Relaxed structures from a DFT study of a C dangling bond (backed by three Si) near the interface of SiO2 on the polar faces of 4H-SiC

They can include metastable forms and reference structures, such as a clean host or a free molecule. Learned potentials proposed many of the starting structures, and made any amorphous part.

A reaction's end (C91H8O63Si120), relaxed in r2SCAN:
282
Lattice="11.0972 0 0 -0.4268 11.089 0 -0.8096 0.6209 25.9901" pbc="T T T"
C 4.058 4.633 0.504
C 4.917 1.635 0.637
C 3.162 7.625 0.631
C 7.943 1.034 0.747
C 1.871 2.405 0.718
C 6.15 6.858 0.702
C 8.272 9.027 0.7
C 2.309 10.569 0.743
C 10.843 0.114 0.751
C 10.004 3.047 0.776
C 7.025 3.885 0.776
C 0.986 5.274 0.774
C 9.184 6.056 0.815
C 0.18 8.286 0.797
C 5.296 9.813 0.779
Si 3.558 2.879 1.203
Si 2.779 5.854 1.181
Si 1.467 0.731 1.327
Si 6.573 2.17 1.349
Si 5.731 5.122 1.299
Si 7.846 7.321 1.342
Si 4.873 8.086 1.334
Si 1.89 8.835 1.34
Si 7.023 10.317 1.273
Si 0.629 3.506 1.399
Si 8.731 4.302 1.388
Si -0.234 6.586 1.425
Si 9.982 9.507 1.374
Si 4.021 11.046 1.351
Si 9.625 1.355 1.493
C 2.749 5.839 3.125
C 1.463 0.665 3.245
C 6.588 2.149 3.235
C 3.624 2.899 3.163
C 5.726 5.109 3.196
C 7.876 7.314 3.225
C 4.875 8.07 3.216
C 1.902 8.806 3.227
C 7.029 10.308 3.191
C 4.029 11.035 3.234
C 9.599 1.386 3.327
C 0.605 3.612 3.275
C 8.731 4.355 3.258
C -0.218 6.566 3.276
C 9.998 9.521 3.254
Si 3.175 1.181 3.845
Si 5.301 3.382 3.843
Si 2.34 4.114 3.819
Si 4.449 6.339 3.824
Si 1.497 7.074 3.847
Si 6.59 8.569 3.833
Si 6.163 0.428 3.857
Si 0.212 1.889 3.917
Si 8.293 2.629 3.887
Si 10.441 4.84 3.893
Si 7.434 5.591 3.852
Si 9.582 7.804 3.88
Si 3.603 9.31 3.861
Si 0.619 10.035 3.87
Si 8.723 10.749 3.895
C 5.313 3.38 5.747
C 2.34 4.125 5.734
C 7.44 5.595 5.744
C 4.451 6.341 5.729
C 1.491 7.072 5.744
C 6.589 8.563 5.734
C 6.167 0.416 5.752
C 3.181 1.171 5.757
C 0.198 1.895 5.795
C 8.295 2.631 5.769
C 10.438 4.851 5.772
C 9.584 7.805 5.764
C 3.605 9.303 5.757
C 0.619 10.028 5.771
C 8.722 10.754 5.777
Si 1.48 0.667 6.401
Si 9.578 1.395 6.386
Si 6.583 2.137 6.378
Si 3.611 2.891 6.384
Si 0.637 3.628 6.38
Si 8.725 4.361 6.374
Si 5.728 5.109 6.362
Si 2.76 5.842 6.381
Si -0.219 6.578 6.372
Si 7.864 7.326 6.362
Si 4.882 8.066 6.37
Si 1.905 8.798 6.387
Si 10.01 9.531 6.396
Si 7.013 10.277 6.394
Si 4.033 11.027 6.388
C 5.726 5.113 8.247
C -0.214 6.584 8.25
C 7.862 7.333 8.24
C 1.478 0.671 8.294
C 9.575 1.392 8.26
C 6.58 2.128 8.263
C 3.612 2.887 8.287
C 0.642 3.629 8.261
C 8.729 4.358 8.253
C 2.757 5.843 8.282
C 4.885 8.065 8.267
C 1.906 8.798 8.281
C 10.01 9.536 8.283
C 7.013 10.28 8.288
C 4.033 11.022 8.288
Si 6.991 3.859 8.843
Si 9.161 6.115 8.832
Si 7.873 0.919 8.919
Si 4.881 1.653 8.941
Si 1.908 2.402 8.927
Si 10.038 3.108 8.855
Si 4.032 4.61 8.921
Si 1.051 5.348 8.914
Si 6.163 6.833 8.892
Si 3.187 7.567 8.919
Si 0.197 8.303 8.905
Si 8.296 9.047 8.906
Si 5.307 9.786 8.924
Si 2.33 10.524 8.918
Si -0.665 11.267 8.911
C 10.05 3.097 10.718
C 6.983 3.85 10.696
C 9.161 6.121 10.683
C 7.877 0.924 10.832
C 1.906 2.411 10.836
C 4.036 4.612 10.831
C 1.05 5.345 10.827
C 6.165 6.832 10.792
C 3.192 7.57 10.828
C 0.193 8.298 10.798
C 8.295 9.047 10.804
C 5.309 9.786 10.831
C 2.326 10.526 10.809
C -0.669 11.276 10.805
C 4.879 1.652 10.873
Si 8.731 4.356 11.113
Si 1.471 0.677 11.417
Si 5.77 5.094 11.399
Si -0.259 6.564 11.407
Si 7.881 7.302 11.398
Si 1.896 8.801 11.428
Si 10.012 9.545 11.406
Si 7.019 10.281 11.448
Si 9.586 1.427 11.46
Si 6.604 2.165 11.458
Si 3.6 2.903 11.506
Si 0.603 3.624 11.464
Si 2.763 5.846 11.463
Si 4.901 8.062 11.471
Si 4.021 11 11.485
C 8.738 4.341 12.838
C 1.476 0.679 13.276
C 5.814 5.082 13.282
C -0.286 6.536 13.312
C 7.899 7.273 13.298
C 1.877 8.798 13.305
C 10.015 9.561 13.278
C 7.02 10.281 13.339
C 9.583 1.455 13.441
C 6.618 2.178 13.394
C 0.564 3.628 13.421
C 2.782 5.861 13.372
C 4.918 8.056 13.417
C 4.019 10.982 13.41
C 3.582 2.922 13.472
Si 7.635 5.44 13.812
Si 8.354 2.881 13.895
Si 10.194 4.795 13.866
Si 4.553 6.301 13.935
Si 1.419 7.075 13.91
Si 9.595 7.818 13.863
Si 0.617 10.047 13.898
Si 8.728 10.78 13.942
Si 6.168 0.429 13.974
Si 3.163 1.149 13.972
Si 0.225 1.876 14.003
Si 5.347 3.414 13.973
Si 6.661 8.529 13.977
Si 3.556 9.218 14.042
Si 2.246 4.197 14.054
C 8.718 4.41 15.164
H 1.259 7.149 15.357
O 9.536 7.952 15.496
O 0.671 10.214 15.547
O 6.058 0.432 15.592
O 2.959 1.03 15.606
O 5.51 3.625 15.608
O 4.789 6.165 15.568
O 6.987 8.57 15.613
O 8.733 10.527 15.577
O 0.429 1.662 15.667
O 1.995 4.48 15.676
O 3.329 8.945 15.663
Si 8.486 9.016 16.145
Si 1.533 0.549 16.232
H 8.697 4.451 16.25
Si 5.186 4.915 16.533
H 10.399 1.745 17.098
Si 2.401 5.133 17.111
O 2.443 6.75 17.111
Si 3.082 8.246 17.121
Si 6.221 0.751 17.151
O 7.449 1.786 17.32
O 3.882 4.569 17.427
O 4.886 1.466 17.748
O 6.277 5.283 17.664
O 8.755 8.971 17.715
O 4.545 8.178 17.796
O 1.225 11.509 17.835
O 6.075 10.412 17.881
O 10.018 1.533 17.963
O 2.095 9.107 18.076
O 1.505 4.584 18.344
Si 8.606 2.154 18.388
O 8.725 3.776 18.527
Si 5.576 9.069 18.647
O 8.951 6.489 18.703
Si 8.392 7.995 18.947
Si 1.482 10.33 18.945
O 6.78 8.072 19.059
Si 4.562 2.217 19.151
O 2.997 2.597 19.29
Si 5.884 5.043 19.26
O 5.489 3.489 19.427
Si 8.702 5.083 19.485
Si 1.89 3.7 19.661
H 4.835 5.94 19.733
O 0.067 10.017 19.654
O 8.156 1.451 19.778
O 4.846 9.55 19.993
O 7.23 5.238 20.143
O 0.534 3.003 20.214
O 2.504 10.678 20.174
O 4.98 1.16 20.291
O 9.052 8.59 20.286
O 9.804 4.882 20.647
Si 4.057 10.768 20.678
Si -1.004 9.701 20.819
O 2.446 4.644 20.892
Si 8.665 1.17 21.281
Si -0.52 3.611 21.295
O 9.259 10.995 21.314
O 9.515 2.488 21.721
O 1.078 6.709 21.748
O -0.225 9.031 22.08
O 7.351 0.93 22.213
Si 1.663 5.251 22.176
O 4.51 10.678 22.23
O 0.396 4.245 22.509
Si 0.22 7.649 22.747
Si 5.621 11.525 23.072
O 9.987 6.778 23.178
O 2.504 5.499 23.538
O 5.245 1.58 23.845
O 8.816 4.428 24.076
O 1.131 7.881 24.069
O 4.114 3.7 24.213
O 2.651 1.555 24.309
O 9.721 2.013 24.285
O 5.071 5.993 24.304
O 3.93 8.187 24.272
O 6.694 8.218 24.302
O 2.346 10.099 24.322
O 8.711 10.361 24.331
O 6.155 10.624 24.29
O -0.008 11.246 24.314
Si 9.524 5.849 24.386
Si 3.68 5.167 24.621
Si 4.072 2.202 24.745
Si 5.312 7.512 24.828
Si 2.434 8.56 24.777
Si 7.318 9.665 24.839
Si 1.49 11.335 24.892
Si 9.63 11.624 24.883
Si 8.778 3.085 25.056
H 0.401 4.678 25.1
O -0.045 5.561 25.234
O 7.423 2.127 25.334
O 8.645 6.763 25.359
H 6.241 4.489 25.672
H -0.648 8.875 25.692
H 4.457 10.443 25.676

A reaction's end (C91H8O63Si120), relaxed in r2SCAN:
282
Lattice="11.0972 0 0 -0.4268 11.089 0 -0.8096 0.6209 25.9901" pbc="T T T"
C 4.06 4.633 0.502
C 4.931 1.632 0.643
C 3.17 7.623 0.623
C 7.96 1.039 0.732
C 0.971 5.3 0.723
C 6.157 6.861 0.696
C 8.275 9.026 0.697
C 10.85 0.11 0.758
C 1.885 2.38 0.754
C 10.013 3.05 0.78
C 7.032 3.888 0.773
C 9.183 6.065 0.81
C 0.182 8.287 0.798
C 5.303 9.814 0.779
C 2.317 10.558 0.753
Si 3.625 2.896 1.23
Si 2.753 5.851 1.166
Si 6.595 2.173 1.343
Si 5.737 5.128 1.29
Si 7.853 7.32 1.347
Si 4.876 8.083 1.329
Si 1.895 8.816 1.338
Si 7.032 10.319 1.266
Si 1.458 0.659 1.374
Si 0.605 3.577 1.379
Si 8.737 4.316 1.385
Si -0.226 6.583 1.43
Si 9.982 9.498 1.372
Si 4.032 11.041 1.357
Si 9.632 1.363 1.49
C 2.75 5.841 3.122
C 6.594 2.149 3.231
C 3.619 2.897 3.159
C 5.728 5.11 3.191
C 7.875 7.317 3.23
C 4.877 8.07 3.213
C 1.904 8.803 3.227
C 7.033 10.31 3.187
C 4.034 11.034 3.237
C 1.468 0.667 3.255
C 9.601 1.386 3.325
C 0.618 3.607 3.258
C 8.735 4.354 3.258
C -0.222 6.57 3.284
C 9.999 9.519 3.254
Si 5.309 3.385 3.839
Si 2.34 4.124 3.818
Si 4.448 6.339 3.82
Si 1.496 7.07 3.848
Si 6.591 8.569 3.833
Si 6.17 0.427 3.857
Si 3.184 1.177 3.853
Si 0.209 1.894 3.916
Si 8.298 2.631 3.886
Si 10.445 4.842 3.888
Si 7.437 5.593 3.851
Si 9.581 7.803 3.885
Si 3.606 9.305 3.861
Si 0.618 10.024 3.876
Si 8.726 10.749 3.894
C 5.312 3.379 5.741
C 2.342 4.124 5.731
C 7.442 5.594 5.744
C 4.453 6.342 5.726
C 1.493 7.072 5.745
C 6.59 8.564 5.734
C 6.169 0.416 5.751
C 3.183 1.171 5.757
C 0.2 1.896 5.792
C 8.296 2.63 5.768
C 10.442 4.848 5.768
C 9.584 7.806 5.768
C 3.607 9.302 5.757
C 0.621 10.028 5.772
C 8.724 10.754 5.776
Si 1.481 0.668 6.403
Si 9.578 1.394 6.386
Si 6.585 2.137 6.377
Si 3.612 2.892 6.385
Si 0.639 3.628 6.381
Si 8.727 4.36 6.373
Si 5.729 5.11 6.361
Si 2.762 5.843 6.381
Si -0.217 6.577 6.372
Si 7.864 7.326 6.363
Si 4.884 8.066 6.37
Si 1.907 8.797 6.389
Si 10.01 9.531 6.399
Si 7.015 10.277 6.395
Si 4.036 11.025 6.389
C 5.726 5.112 8.245
C -0.213 6.583 8.249
C 7.862 7.333 8.24
C 1.479 0.671 8.293
C 9.577 1.392 8.26
C 6.581 2.128 8.261
C 3.613 2.886 8.286
C 0.644 3.629 8.26
C 8.731 4.358 8.251
C 2.759 5.843 8.281
C 4.886 8.065 8.267
C 1.907 8.798 8.281
C 10.011 9.536 8.284
C 7.014 10.281 8.288
C 4.034 11.022 8.287
Si 6.992 3.859 8.842
Si 9.162 6.115 8.832
Si 7.874 0.919 8.919
Si 4.882 1.653 8.942
Si 1.909 2.402 8.928
Si 10.039 3.108 8.855
Si 4.033 4.61 8.921
Si 1.052 5.348 8.915
Si 6.164 6.832 8.893
Si 3.188 7.567 8.92
Si 0.197 8.302 8.905
Si 8.296 9.047 8.907
Si 5.309 9.785 8.925
Si 2.331 10.524 8.919
Si -0.664 11.267 8.912
C 10.05 3.097 10.717
C 6.984 3.85 10.694
C 9.161 6.121 10.682
C 7.878 0.924 10.831
C 1.907 2.411 10.835
C 4.037 4.611 10.83
C 1.051 5.345 10.826
C 6.165 6.831 10.791
C 3.192 7.569 10.827
C 0.193 8.297 10.797
C 8.295 9.047 10.804
C 5.309 9.785 10.831
C 2.326 10.526 10.809
C -0.669 11.276 10.805
C 4.88 1.652 10.872
Si 8.731 4.356 11.113
Si 1.471 0.677 11.418
Si 5.77 5.094 11.399
Si -0.258 6.563 11.407
Si 7.881 7.301 11.399
Si 1.896 8.801 11.428
Si 10.013 9.544 11.406
Si 7.02 10.281 11.449
Si 9.586 1.427 11.461
Si 6.605 2.165 11.459
Si 3.6 2.903 11.507
Si 0.603 3.623 11.465
Si 2.763 5.845 11.463
Si 4.901 8.062 11.472
Si 4.021 10.999 11.486
C 8.737 4.34 12.838
C 1.476 0.679 13.276
C 5.814 5.082 13.281
C -0.287 6.536 13.311
C 7.899 7.273 13.297
C 1.877 8.798 13.304
C 10.015 9.56 13.277
C 7.02 10.281 13.339
C 9.583 1.454 13.441
C 6.618 2.178 13.393
C 0.564 3.627 13.42
C 2.782 5.86 13.371
C 4.918 8.056 13.416
C 4.018 10.981 13.409
C 3.582 2.922 13.471
Si 7.635 5.44 13.813
Si 8.354 2.881 13.896
Si 10.194 4.795 13.866
Si 4.553 6.3 13.936
Si 1.419 7.075 13.909
Si 9.595 7.817 13.862
Si 0.617 10.047 13.899
Si 8.728 10.78 13.943
Si 6.167 0.429 13.975
Si 3.163 1.148 13.973
Si 0.225 1.875 14.005
Si 5.346 3.413 13.974
Si 6.66 8.529 13.977
Si 3.555 9.217 14.043
Si 2.246 4.196 14.054
C 8.718 4.409 15.163
H 1.259 7.149 15.357
O 9.536 7.951 15.495
O 0.67 10.215 15.546
O 6.053 0.433 15.591
O 2.959 1.029 15.606
O 5.508 3.624 15.608
O 4.789 6.164 15.567
O 6.986 8.568 15.611
O 8.732 10.525 15.577
O 0.43 1.663 15.667
O 1.992 4.48 15.673
O 3.325 8.942 15.662
Si 8.485 9.014 16.146
Si 1.532 0.548 16.235
H 8.698 4.45 16.249
Si 5.184 4.913 16.534
H 10.396 1.75 17.103
Si 2.397 5.131 17.111
O 2.44 6.748 17.108
Si 3.078 8.244 17.122
Si 6.217 0.747 17.153
O 7.442 1.787 17.319
O 3.878 4.567 17.423
O 6.275 5.282 17.663
O 8.754 8.965 17.714
O 4.879 1.452 17.756
O 4.541 8.176 17.793
O 1.226 11.508 17.836
O 6.079 10.405 17.873
O 10.008 1.525 17.96
O 2.09 9.106 18.075
O 1.497 4.578 18.338
Si 8.6 2.154 18.388
O 8.722 3.776 18.519
Si 5.577 9.065 18.643
O 8.95 6.484 18.701
Si 8.39 7.989 18.946
Si 1.477 10.327 18.948
O 6.778 8.065 19.053
Si 4.555 2.214 19.154
O 2.993 2.6 19.29
Si 5.884 5.038 19.26
O 5.491 3.481 19.419
Si 8.703 5.078 19.485
Si 1.88 3.701 19.662
H 4.832 5.932 19.734
O 0.061 10.019 19.651
O 8.149 1.455 19.779
O 4.85 9.552 19.987
O 7.229 5.232 20.141
O 0.526 2.993 20.204
O 2.503 10.669 20.177
O 4.969 1.161 20.301
O 9.047 8.587 20.283
O 9.804 4.871 20.644
Si 4.056 10.763 20.678
Si 10.089 9.696 20.82
O 2.432 4.653 20.884
Si 8.662 1.169 21.279
Si -0.519 3.604 21.298
O 9.249 10.991 21.31
O 9.515 2.48 21.73
O 1.051 6.704 21.753
O -0.23 9.034 22.078
O 7.346 0.932 22.214
Si 1.648 5.253 22.179
O 4.518 10.663 22.23
O 0.406 4.223 22.5
Si 0.193 7.643 22.757
Si 5.62 11.522 23.07
O 9.964 6.8 23.201
O 2.529 5.517 23.511
O 5.216 1.571 23.831
O 1.14 7.919 24.049
O 8.832 4.462 24.097
O 4.105 3.701 24.221
O 9.767 2.034 24.315
O 5.081 5.989 24.31
O 3.935 8.181 24.266
O 6.677 8.246 24.276
O 2.388 10.117 24.332
O 8.708 10.376 24.329
O 6.159 10.653 24.309
O -0.001 11.236 24.329
O 2.618 1.585 24.364
Si 9.59 5.879 24.469
Si 3.678 5.178 24.607
Si 4.072 2.205 24.749
Si 5.321 7.513 24.818
Si 2.441 8.561 24.765
Si 7.316 9.67 24.834
Si 1.498 11.319 24.901
Si 9.632 11.626 24.884
Si 8.798 3.123 25.043
O 7.445 2.141 25.322
O -0.093 5.665 25.282
O 8.549 6.766 25.351
H 0.994 3.013 25.649
H 6.254 4.497 25.668
H -0.647 8.861 25.693
H 4.46 10.446 25.676

A reaction's end (C91H8O63Si120), relaxed in r2SCAN:
282
Lattice="11.0972 0 0 -0.4268 11.089 0 -0.8096 0.6209 25.9901" pbc="T T T"
C 4.06 4.637 0.507
C 4.928 1.635 0.636
C 3.166 7.627 0.63
C 1.888 2.372 0.746
C 0.973 5.3 0.729
C 6.157 6.862 0.703
C 8.276 9.029 0.704
C 2.313 10.566 0.749
C 10.843 0.125 0.758
C 7.956 1.039 0.756
C 10.015 3.061 0.809
C 7.035 3.892 0.781
C 9.18 6.066 0.819
C 0.181 8.292 0.801
C 5.302 9.815 0.781
Si 3.558 2.878 1.2
Si 2.753 5.848 1.17
Si 6.579 2.178 1.348
Si 0.669 3.538 1.348
Si 5.728 5.126 1.299
Si 4.873 8.085 1.335
Si 1.896 8.829 1.341
Si 7.027 10.319 1.279
Si 1.487 0.733 1.353
Si 8.734 4.325 1.413
Si -0.221 6.579 1.437
Si 7.85 7.32 1.357
Si 9.983 9.502 1.385
Si 4.028 11.049 1.353
Si 9.63 1.369 1.51
C 2.75 5.842 3.126
C 6.595 2.152 3.236
C 3.632 2.901 3.168
C 5.729 5.113 3.199
C 7.875 7.32 3.237
C 4.877 8.072 3.218
C 1.903 8.806 3.23
C 7.033 10.311 3.195
C 4.033 11.037 3.236
C 1.465 0.656 3.261
C 9.605 1.389 3.337
C 0.615 3.617 3.259
C 8.734 4.357 3.275
C -0.225 6.574 3.289
C 10 9.524 3.26
Si 3.179 1.185 3.848
Si 5.304 3.386 3.844
Si 2.341 4.117 3.814
Si 4.446 6.339 3.823
Si 1.497 7.071 3.848
Si 6.589 8.571 3.839
Si 6.166 0.431 3.859
Si 0.223 1.9 3.914
Si 8.297 2.632 3.894
Si 10.452 4.84 3.892
Si 7.435 5.595 3.86
Si 9.582 7.805 3.889
Si 3.604 9.31 3.862
Si 0.623 10.032 3.88
Si 8.727 10.752 3.901
C 2.344 4.125 5.736
C 4.454 6.343 5.731
C 1.494 7.073 5.748
C 6.59 8.566 5.74
C 6.17 0.418 5.755
C 3.185 1.172 5.76
C 0.202 1.898 5.796
C 8.298 2.631 5.775
C 5.318 3.382 5.751
C 10.443 4.852 5.775
C 7.442 5.598 5.752
C 9.585 7.809 5.773
C 3.607 9.304 5.76
C 0.621 10.026 5.78
C 8.725 10.755 5.782
Si 1.483 0.669 6.402
Si 9.583 1.397 6.388
Si 6.587 2.139 6.381
Si 3.614 2.893 6.385
Si 0.642 3.629 6.381
Si 8.729 4.363 6.376
Si 5.73 5.111 6.365
Si 2.762 5.842 6.381
Si -0.216 6.579 6.374
Si 7.865 7.329 6.367
Si 4.883 8.067 6.372
Si 1.907 8.797 6.391
Si 10.013 9.532 6.402
Si 7.015 10.279 6.397
Si 4.036 11.028 6.39
C 7.864 7.335 8.245
C 1.481 0.671 8.297
C 9.579 1.393 8.264
C 6.583 2.128 8.267
C 3.615 2.887 8.29
C 0.646 3.63 8.264
C 8.732 4.359 8.257
C 5.728 5.114 8.251
C 2.76 5.844 8.285
C -0.211 6.585 8.253
C 4.888 8.066 8.271
C 1.909 8.798 8.285
C 10.012 9.537 8.29
C 7.016 10.282 8.292
C 4.036 11.022 8.291
Si 6.994 3.86 8.844
Si 9.164 6.116 8.834
Si 7.876 0.92 8.921
Si 4.884 1.654 8.943
Si 1.912 2.403 8.928
Si 10.041 3.109 8.856
Si 4.035 4.61 8.921
Si 1.054 5.348 8.915
Si 6.166 6.833 8.894
Si 3.19 7.567 8.921
Si 0.2 8.303 8.908
Si 8.298 9.048 8.91
Si 5.31 9.786 8.926
Si 2.333 10.525 8.92
Si -0.661 11.268 8.914
C 10.052 3.097 10.721
C 6.986 3.85 10.698
C 9.163 6.122 10.686
C 7.88 0.924 10.835
C 1.909 2.411 10.839
C 4.039 4.611 10.833
C 1.053 5.345 10.829
C 6.168 6.832 10.795
C 3.195 7.57 10.831
C 0.196 8.298 10.802
C 8.298 9.047 10.808
C 5.312 9.786 10.834
C 2.329 10.526 10.813
C -0.666 11.276 10.81
C 4.882 1.652 10.876
Si 8.734 4.356 11.113
Si 1.474 0.677 11.419
Si 5.772 5.095 11.399
Si -0.256 6.564 11.408
Si 7.884 7.302 11.4
Si 1.899 8.801 11.429
Si 10.016 9.545 11.408
Si 7.023 10.281 11.45
Si 9.589 1.427 11.461
Si 6.607 2.165 11.459
Si 3.603 2.903 11.506
Si 0.605 3.623 11.464
Si 2.765 5.846 11.462
Si 4.903 8.062 11.471
Si 4.024 11 11.487
C 8.74 4.341 12.838
C 1.479 0.678 13.28
C 5.816 5.082 13.284
C -0.283 6.536 13.314
C 7.902 7.273 13.301
C 1.881 8.798 13.308
C 10.019 9.56 13.282
C 7.024 10.28 13.342
C 9.586 1.454 13.445
C 6.622 2.177 13.397
C 0.566 3.627 13.423
C 2.783 5.86 13.371
C 4.921 8.056 13.419
C 4.023 10.982 13.415
C 3.585 2.922 13.474
Si 7.638 5.44 13.812
Si 8.357 2.881 13.895
Si 10.197 4.795 13.865
Si 4.553 6.3 13.932
Si 1.422 7.074 13.91
Si 9.598 7.816 13.864
Si 0.621 10.046 13.9
Si 8.732 10.78 13.944
Si 6.174 0.427 13.975
Si 3.167 1.149 13.973
Si 0.228 1.875 14.004
Si 5.349 3.413 13.973
Si 6.663 8.528 13.978
Si 3.559 9.217 14.044
Si 2.249 4.196 14.05
C 8.72 4.411 15.163
H 1.265 7.148 15.358
O 9.539 7.95 15.499
O 6.076 0.424 15.597
O 2.964 1.031 15.608
O 5.512 3.622 15.61
O 4.778 6.164 15.567
O 6.988 8.569 15.616
O 0.678 10.211 15.551
O 8.736 10.526 15.582
O 0.432 1.658 15.671
O 1.996 4.479 15.672
O 3.335 8.941 15.667
Si 8.488 9.013 16.144
Si 1.54 0.546 16.233
H 8.701 4.457 16.248
Si 5.181 4.914 16.527
H 10.406 1.724 17.06
Si 2.4 5.13 17.105
O 2.443 6.746 17.119
Si 3.087 8.24 17.121
Si 6.218 0.737 17.156
O 7.44 1.773 17.356
O 3.88 4.564 17.426
O 4.875 1.449 17.74
O 6.268 5.292 17.659
O 8.754 8.966 17.716
O 4.548 8.169 17.801
O 1.232 11.507 17.837
O 10.026 1.551 17.937
O 6.078 10.405 17.898
O 2.107 9.106 18.081
O 1.5 4.57 18.334
Si 8.628 2.195 18.357
O 8.73 3.817 18.444
O 8.97 6.487 18.719
Si 5.578 9.056 18.656
Si 8.395 7.989 18.947
Si 1.496 10.329 18.946
Si 4.562 2.206 19.141
O 6.784 8.059 19.064
Si 5.865 5.04 19.248
O 2.998 2.584 19.293
O 5.488 3.48 19.406
Si 8.684 5.074 19.463
Si 1.893 3.693 19.65
H 4.817 5.931 19.734
O 0.08 10.012 19.654
O 8.244 1.601 19.822
O 4.853 9.537 20.006
O 7.217 5.225 20.123
O 0.528 2.978 20.184
O 2.517 10.682 20.177
O 5.004 1.152 20.278
O 9.058 8.578 20.283
O 9.737 4.781 20.654
Si 4.071 10.766 20.682
Si -0.985 9.672 20.815
O 2.429 4.642 20.878
Si 8.686 1.145 21.282
Si -0.478 3.599 21.289
O 9.256 10.97 21.287
O 1.032 6.686 21.744
O 9.646 2.397 21.879
O -0.223 9.025 22.084
O 7.38 0.95 22.218
Si 1.667 5.255 22.182
O 4.537 10.694 22.233
O 0.42 4.214 22.493
Si 0.193 7.628 22.766
Si 5.632 11.549 23.083
O 9.949 6.796 23.192
H 9.828 2.215 23.26
O 2.541 5.529 23.502
O 5.269 1.621 23.833
O 1.144 7.896 24.046
O 8.859 4.441 24.086
O 4.103 3.711 24.212
O 2.675 1.549 24.297
O 9.733 2.033 24.284
O 5.073 5.996 24.313
O 3.933 8.196 24.273
O 6.666 8.257 24.277
O 2.344 10.104 24.325
O 8.716 10.369 24.329
O 6.183 10.674 24.306
O 0 11.291 24.301
Si 9.586 5.892 24.479
Si 3.671 5.179 24.625
Si 4.081 2.217 24.747
Si 5.312 7.516 24.829
Si 2.433 8.56 24.776
Si 7.311 9.667 24.849
Si 1.508 11.345 24.903
Si 9.654 11.568 24.936
Si 8.756 3.182 25.12
O 7.481 2.12 25.336
O -0.103 5.722 25.281
O 8.497 6.726 25.349
H 6.252 4.514 25.676
H -0.646 8.857 25.696
H 4.46 10.444 25.679
